Relaxed structures: amorphous Ge39Si10S31.6Se19.4

A learned potential made each cell by melting and quenching, and set its density. DFT then relaxed only the atoms.

A cell of the glass (Ge31S25Se15Si8), relaxed in r2SCAN-D3:
79
Lattice="12.7336 0 0 0 12.7336 0 0 0 12.7336" pbc="T T T"
S 2.111 12.492 0.093
S 11.45 0.465 0.18
S 0.169 6.808 0.45
Ge 11.289 8.537 0.617
Ge 1.002 3.428 0.664
Si 0.627 1.068 0.924
Se 5.336 7.096 0.986
S 3.291 3.758 1.063
Ge 6.682 3.263 1.278
Ge 10.476 2.143 1.449
Se 8.217 1.374 1.718
S 9.42 7.738 1.843
Ge 3.832 10.789 1.808
Se 1.905 9.34 2.334
Ge 12.265 10.313 2.277
Ge 4.45 2.171 2.454
S 0.376 4.296 2.654
S 0.687 0.617 3.035
S 7.204 4.695 3.039
Ge 3.075 0.161 3.147
Ge 5.262 7.669 3.288
Ge 11.949 2.622 3.616
Si 9.926 8.373 3.8
S 4.995 9.859 3.78
S 11.963 8.738 4.005
Se 3.404 6.763 4.387
S 4.068 3.387 4.558
S 8.807 9.979 4.617
Si 6.246 3.8 4.655
Ge 2.789 9.168 4.776
S 6.791 1.762 5.029
Se 9.265 6.494 5.133
Ge 6.827 7.078 5.224
Se 3.501 12.644 5.528
Se 11.465 12.165 5.765
Si 4.797 1.724 5.886
Se 0.329 6.905 6.165
S 6.368 5.127 6.318
Ge 10.278 10.187 6.399
Se 6.166 8.729 6.811
Ge 10.999 1.805 6.897
Ge 1.311 5.107 7.459
Ge 0.614 11.867 7.461
Ge 9.822 6.746 7.65
Ge 11.822 8.35 7.658
Se 0.615 1.674 7.769
S 4.866 2.189 7.917
S 8.736 10.943 7.899
S 10.546 4.638 8.054
Ge 7.236 2.273 8.247
S 2.457 8.918 8.306
Ge 3.012 6.669 8.645
Ge 5.481 7.424 8.711
S 10.192 1.291 9.213
Ge 7.749 6.571 9.258
Ge 12.328 5.281 9.381
Si 9.862 11.881 9.42
S 3.27 11.921 9.479
Se 11.984 11.072 9.6
Se 7.116 4.305 9.858
Ge 11.923 7.571 10.035
Si 3.297 9.819 10.022
Ge 12.521 1.146 10.201
S 5.379 9.171 10.267
S 2.564 2.402 10.542
Ge 7.426 1.236 10.655
S 2.714 6.139 10.899
Si 3.222 0.535 11.142
Ge 10.062 8.876 11.098
Ge 12.384 3.565 11.222
Se 8.458 11.842 11.222
S 8.306 7.165 11.434
Si 1.135 7.484 11.428
Ge 4.484 3.424 11.747
Ge 8.178 3.336 11.947
Se 2.076 9.51 11.882
Se 5.311 0.887 12.115
S 10.458 3.905 12.598
Ge 6.767 8.76 12.61

A cell of the glass (Ge31S25Se16Si8), relaxed in r2SCAN-D3:
80
Lattice="12.7954 0 0 0 12.7954 0 0 0 12.7954" pbc="T T T"
Si 3.347 5.98 0.397
Se 5.399 11.049 0.388
Ge 7.956 3.947 0.641
S 9.039 11.402 0.749
Se 1.804 10.617 0.794
Se 11.696 5.133 0.929
Ge 7.419 9.839 1.139
Ge 1.011 1.564 1.167
S 4.072 1.541 1.331
S 4.122 7.778 1.28
Ge 9.414 5.956 1.453
Si 4.386 3.607 1.574
Se 9.358 2.14 1.721
Ge 11.676 2.798 1.8
Ge 6.31 1.414 2.102
S 2.658 4.8 2.091
S 10.96 9.359 2.705
S 5.954 3.66 2.98
Ge 9.857 11.434 3.047
Se 0.585 0.085 3.223
Ge 1.24 7.727 3.568
Ge 7.708 10.128 3.651
Se 3.665 10.842 3.866
Ge 5.887 11.907 3.861
S 12.049 3.495 4.041
Ge 9.553 6.129 3.983
Ge 9.599 3.511 4.527
S 11.713 6.717 4.612
Si 11.467 8.851 4.678
Ge 12.524 1.413 4.939
S 3.529 1.638 5
Ge 8.322 8.182 5.097
S 0.665 9.414 5.112
S 2.921 7.111 5.165
Ge 3.664 4.844 5.395
S 10.417 0.67 5.51
Si 3.391 12.316 5.497
S 6.996 2.425 5.722
S 10.016 9.381 6.109
Si 5.172 1.611 6.381
S 5.454 12.233 6.357
S 1.868 11.989 6.91
S 1.938 4.615 6.957
Se 10.07 3.902 7.149
Ge 1.472 7.062 7.082
Ge 6.859 7.696 7.141
Ge 1.047 1.323 7.153
S 5.06 8.998 7.226
Si 10.368 1.587 7.431
Ge 5.724 5.444 7.362
Ge 7.627 3.407 7.739
S 4.687 2.293 8.324
Ge 3.567 7.749 8.486
Se 8.454 1.112 8.611
Ge 2.45 2.994 8.564
Se 12.056 0.79 8.679
S 8.228 8.208 8.845
S 4.718 5.968 9.305
Ge 4.176 11.785 9.271
Ge 3.207 9.62 10.116
S 0.981 10.16 10.203
S 12.45 3.766 10.312
Ge 7.888 9.87 10.33
Se 10.101 10.693 10.271
Se 10.934 7.046 10.743
Se 2.877 0.386 10.838
Ge 6.091 11.68 10.847
Ge 9.289 1.243 11.142
Se 9.072 3.915 11.082
Ge 1.815 3.819 11.195
Si 11.112 4.914 11.418
Se 6.833 1.049 11.552
Se 1.835 6.329 11.579
Si 1.326 11.725 11.628
S 7.551 8.349 12.152
Se 12.41 0.276 12.29
S 4.88 4.644 12.538
Ge 10.966 10.29 12.543
Ge 3.583 9.417 12.618
Ge 9.852 7.936 12.724

A cell of the glass (Ge31S25Se15Si8), relaxed in r2SCAN-D3:
79
Lattice="12.7336 0 0 0 12.7336 0 0 0 12.7336" pbc="T T T"
Si 11.139 3.212 0.14
S 3.79 2.015 0.338
Ge 10.178 6.957 0.614
Ge 10.076 10.74 0.603
Se 7.727 11.226 0.58
Se 0.511 2.4 0.682
Si 3.914 3.977 1.125
S 5.971 4.441 1.256
S 7.855 7.527 1.36
S 0.423 11.184 1.491
Ge 4.542 7.71 1.666
S 10.001 4.015 1.794
S 3.738 11.6 2.027
S 2.285 8.3 2.093
Ge 0.805 4.649 2.299
Se 11.587 7.607 2.538
Si 2.103 10.343 2.513
Se 11.012 0.696 2.915
Ge 10.877 9.798 2.87
Se 2.987 4.17 3.183
Ge 7.446 1.451 3.31
Si 7.679 8.255 3.365
Si 10.528 2.819 3.482
Se 5.618 9.245 3.465
S 8.934 9.778 4.056
S 5.358 1.85 4.29
Se 12.306 3.793 4.538
S 7.93 6.473 4.56
S 8.87 2.981 4.815
Se 1.66 10.661 4.808
Ge 4.57 7.329 5.092
Ge 11.925 10.487 5.057
S 7.794 12.502 5.073
Ge 11.246 0.158 5.292
Si 5.944 0.55 5.804
Ge 0.383 6.747 5.817
Ge 2.315 8.38 5.868
Ge 0.118 1.882 6.131
S 2.299 1.747 6.162
S 4.629 11.689 6.344
Ge 9.205 1.169 6.477
Si 7.813 7.141 6.598
Ge 11.731 8.553 6.791
Se 5.918 8.458 6.965
Se 3.587 5.49 7.083
S 7.189 5.356 7.642
Se 9.426 8.417 7.603
S 6.31 1.345 7.751
Ge 3.376 2.656 8.004
Ge 1.363 6.002 8.079
Se 2.417 9.548 8.129
Se 11.911 2.689 8.177
Si 5.07 12.393 8.294
Ge 5.304 6.493 8.632
Ge 12.313 11.99 8.811
Ge 0.03 9.488 8.925
Ge 1.253 3.639 8.961
S 3.367 0.309 9.419
S 10.112 11.911 9.621
Ge 8.123 3.81 9.698
S 6.046 11.162 9.683
Ge 1.952 7.748 9.778
Se 5.645 3.535 10.35
S 0.375 12.534 11.071
Ge 5.017 12.672 11.134
S 8.414 5.238 11.441
Ge 1.07 3.905 11.484
S 11.703 4.83 11.598
Ge 0.223 8.359 11.597
Ge 10.846 12.452 11.633
Ge 6.132 5.594 11.825
S 9.899 1.773 11.93
S 10.411 8.978 11.928
Ge 7.276 9.095 12.147
Ge 1.229 10.595 12.161
Ge 6.063 2.044 12.412
Se 2.752 5.417 12.385
S 4.784 9.008 12.361
Ge 3.727 11.029 12.564

A cell of the glass (Ge32S26Se16Si8), relaxed in r2SCAN-D3:
82
Lattice="12.8984 0 0 0 12.8984 0 0 0 12.8984" pbc="T T T"
S 5.351 10.532 0.029
S 9.783 9.476 0.118
Ge 8.749 12.677 0.068
Se 2.29 12.224 0.213
Se 12.437 6.931 0.439
Ge 11.207 0.709 0.524
Se 0.54 3.526 0.542
Se 4.147 3.42 0.584
Ge 1.829 9.962 1.372
Ge 6.582 3.488 1.596
Ge 0.569 0.294 1.658
Ge 4.579 12.01 1.681
Se 7.417 0.116 2.016
Se 7.154 7.683 2.295
Ge 9.073 9.069 2.272
Se 10.223 5.138 2.403
S 12.833 11.09 2.417
S 2.668 6.282 2.47
Si 3.694 4.47 2.667
Ge 12.687 4.292 2.856
S 3.585 10.177 3.003
S 5.674 4.603 3.403
Ge 8.406 11.258 3.38
Ge 2.295 0.871 3.472
Ge 10.551 7.406 3.467
S 12.691 7.986 3.67
S 2.403 3.197 3.811
S 9.865 1.622 4.332
Ge 1.08 6.071 4.27
Ge 11.91 2.482 4.503
Ge 10.261 12.277 4.663
Se 6.618 10.647 4.758
Ge 12.638 11.226 4.811
S 0.461 0.72 5.017
Ge 2.576 10.617 5.146
Ge 6.461 0.179 5.31
Ge 9.754 6.541 5.699
Se 3.689 8.584 6.048
S 7.699 7.265 6.104
Ge 4.31 12.237 6.267
Se 12.137 3.81 6.501
Ge 9.752 4.205 6.668
Se 9.831 11.517 6.894
S 3.338 1.348 7.1
Se 0.08 7.633 7.215
S 3.036 5.526 7.319
Ge 7.852 12.735 7.357
S 6.185 4.311 7.472
Si 2.352 7.566 7.53
S 0.818 11.577 7.848
Ge 0.901 0.97 7.851
Si 7.388 6.046 7.872
S 8.695 1.856 8.175
Si 4.753 5.426 8.578
S 4.438 11.427 8.613
Se 9.364 5.494 8.826
Si 3.867 0.6 9.05
S 5.962 7.13 9.076
Si 0.212 7.495 9.493
Ge 6.548 12.174 9.487
Se 2.416 8.195 9.747
S 5.608 1.332 9.934
Si 9.564 1.294 9.998
Ge 1.174 11.472 10.145
S 10.068 12.142 10.119
S 2.13 0.926 10.175
Se 11.645 2.365 10.23
S 12.881 5.493 10.155
S 11.719 8.937 10.171
S 4.027 4.407 10.332
Ge 12.029 12.861 11.145
Ge 8.372 8.722 11.25
Ge 7.184 10.971 11.717
Se 8.3 1.901 11.812
Si 4.934 5.192 12.092
Ge 1.328 5.704 12.103
S 7.05 5.124 12.373
Ge 12.21 9.256 12.428
Ge 11.103 3.142 12.609
S 4.536 7.188 12.599
Ge 10.318 5.691 12.766
Ge 6.809 7.471 12.852

A cell of the glass (Ge31S25Se15Si8), relaxed in r2SCAN-D3:
79
Lattice="12.7336 0 0 0 12.7336 0 0 0 12.7336" pbc="T T T"
Se 4.502 0.408 0.285
Se 3.877 3.933 0.441
S 4.673 7.496 0.729
Se 11.006 3.175 0.954
Ge 4.097 11.018 1.279
Ge 8.461 1.984 1.439
Ge 11.418 7.922 1.467
Ge 0.246 1.894 1.611
Si 3.732 5.82 1.699
S 9.283 8.92 1.777
S 8.701 5.456 2.27
Ge 11.088 5.136 2.489
Se 1.611 6.019 2.495
S 5.914 10.513 2.549
Ge 10.087 12.04 2.766
Ge 7.137 3.875 3.002
Ge 1.595 3.625 3.11
S 12.445 9.088 3.119
Se 2.588 11.197 3.074
S 12.367 0.367 3.163
Ge 8.01 7.536 3.322
S 8.83 1.137 3.456
S 4.946 5.586 3.462
Si 4.486 10.548 4.141
S 12.413 3.92 4.377
Ge 3.617 4.037 4.634
S 5.104 2.293 4.828
Si 11.129 9.215 4.795
Se 9.865 7.336 4.973
Se 9.983 11.146 5.045
Ge 12.049 1.577 5.211
S 7.914 4.272 5.298
S 4.298 8.731 5.26
Se 1.747 1.154 5.509
S 4.995 11.86 5.734
Si 6.496 3.029 6.284
Se 12.701 8.959 6.476
Ge 10.137 4.062 6.593
Ge 2.807 4.907 6.874
Si 4.871 10.047 6.852
Se 7.312 1.178 7.297
Ge 2.31 2.482 7.387
S 6.832 9.813 7.613
Ge 5.108 4.413 7.717
Ge 9.418 2.061 8.108
S 9.545 5.664 8.147
Si 11.985 10.245 8.202
S 12.694 12.255 8.249
Se 3.197 10.07 8.412
Se 5.162 6.78 8.512
S 9.906 10.573 8.517
Se 0.262 2.849 8.777
Ge 0.244 5.535 8.905
Ge 10.583 12.694 8.956
Ge 3.554 1.459 9.486
Ge 6.62 8.544 9.466
S 0.112 8.934 9.685
Se 5.269 3.214 9.839
Si 9.739 4.991 10.169
S 2.24 5.766 10.332
Ge 4.612 9.897 10.324
Se 9.171 2.79 10.424
Ge 8.967 8.036 10.36
S 7.299 12.626 10.619
Ge 1.596 2.392 10.797
Ge 4.582 5.522 10.83
Ge 5.045 12.371 10.795
S 11.669 5.55 10.883
S 8.293 6.034 11.354
Ge 10.647 0.056 11.461
Si 0.337 9.944 11.521
S 1.546 11.679 11.665
Ge 0.243 0.805 12.039
Ge 1.495 4.498 12.191
Ge 8.903 9.788 12.371
S 11.203 10.618 12.379
Ge 3.472 9.158 12.465
S 1.325 8.469 12.711
Ge 8.381 12.432 12.657

A cell of the glass (Ge31S25Se16Si8), relaxed in r2SCAN-D3:
80
Lattice="12.7954 0 0 0 12.7954 0 0 0 12.7954" pbc="T T T"
S 9.507 8.653 0.2
Ge 6.19 0.864 0.466
S 8.14 2.117 0.452
Si 8.518 6.812 0.599
Ge 2.577 5.692 0.935
Se 11.716 1.691 1.048
Ge 9.662 0.209 1.059
S 5.501 3.873 1.187
Se 9.932 5.17 1.245
S 1.364 7.418 1.93
Ge 0.508 12.65 1.859
S 2.466 2.268 2.141
S 11.628 10.933 2.263
Ge 7.36 3.297 2.41
Ge 9.079 9.326 2.382
Se 7.384 7.293 2.576
Ge 3.759 4.268 2.703
Ge 5.934 1.204 3.066
S 10.909 7.784 3.274
Ge 11.46 2.264 3.537
Ge 9.293 5.864 3.539
S 3.186 11.883 3.543
Si 3.571 1.205 3.576
S 9.671 0.688 3.874
Si 1.714 7.367 4.018
Si 11.168 11.978 4.028
S 3.832 7.701 4.168
S 0.1 0.416 4.313
Se 6.733 12.274 4.537
S 1.003 5.529 4.892
S 0.813 9.037 5.027
Si 11.508 8.613 5.105
Ge 4.62 11.536 5.247
S 6.119 4.836 5.485
Se 3.096 2.169 5.634
Ge 4.357 9.145 5.798
Se 10.535 10.565 5.762
S 9.335 3.672 6.155
S 6.46 8.384 6.181
S 10.974 7.19 6.701
Si 5.97 6.447 6.919
Ge 3.619 0.276 6.98
Si 7.407 4.032 6.986
Ge 0.28 5.955 7.026
Se 1.776 11.534 7.42
Se 12.482 3.45 7.473
S 6.58 2.152 7.607
S 10.393 0.65 7.679
Si 10.273 2.772 7.839
Se 3.901 6.492 7.887
Ge 3.032 9.044 7.871
S 7.462 5.742 8.277
S 5.881 11.43 8.262
Ge 0.956 7.986 8.672
Ge 7.786 10.062 8.731
Ge 11.224 8.519 8.759
S 2.836 3.572 9.025
Ge 3.724 1.529 9.289
Ge 4.605 10.04 9.493
Ge 11.681 0.694 9.608
Ge 7.563 1.564 9.605
Ge 0.773 11.845 9.641
Se 9.31 3.284 9.865
Ge 4.599 4.98 9.872
S 6.263 8.597 9.948
Ge 0.463 2.923 10.058
Se 10.967 6.381 10.124
Ge 8.228 11.956 10.438
S 1.946 0.874 10.572
Se 5.505 2.068 10.95
Ge 1.853 7.976 10.961
Se 10.456 12.247 11.334
Ge 0.048 6.471 11.482
Se 3.761 10.923 11.499
Ge 3.764 6.598 11.698
Ge 1.369 10.364 11.654
S 7.253 6.17 11.879
Ge 5.833 8.035 12.318
Se 7.013 11.526 12.438
Se 0.561 4.608 12.766
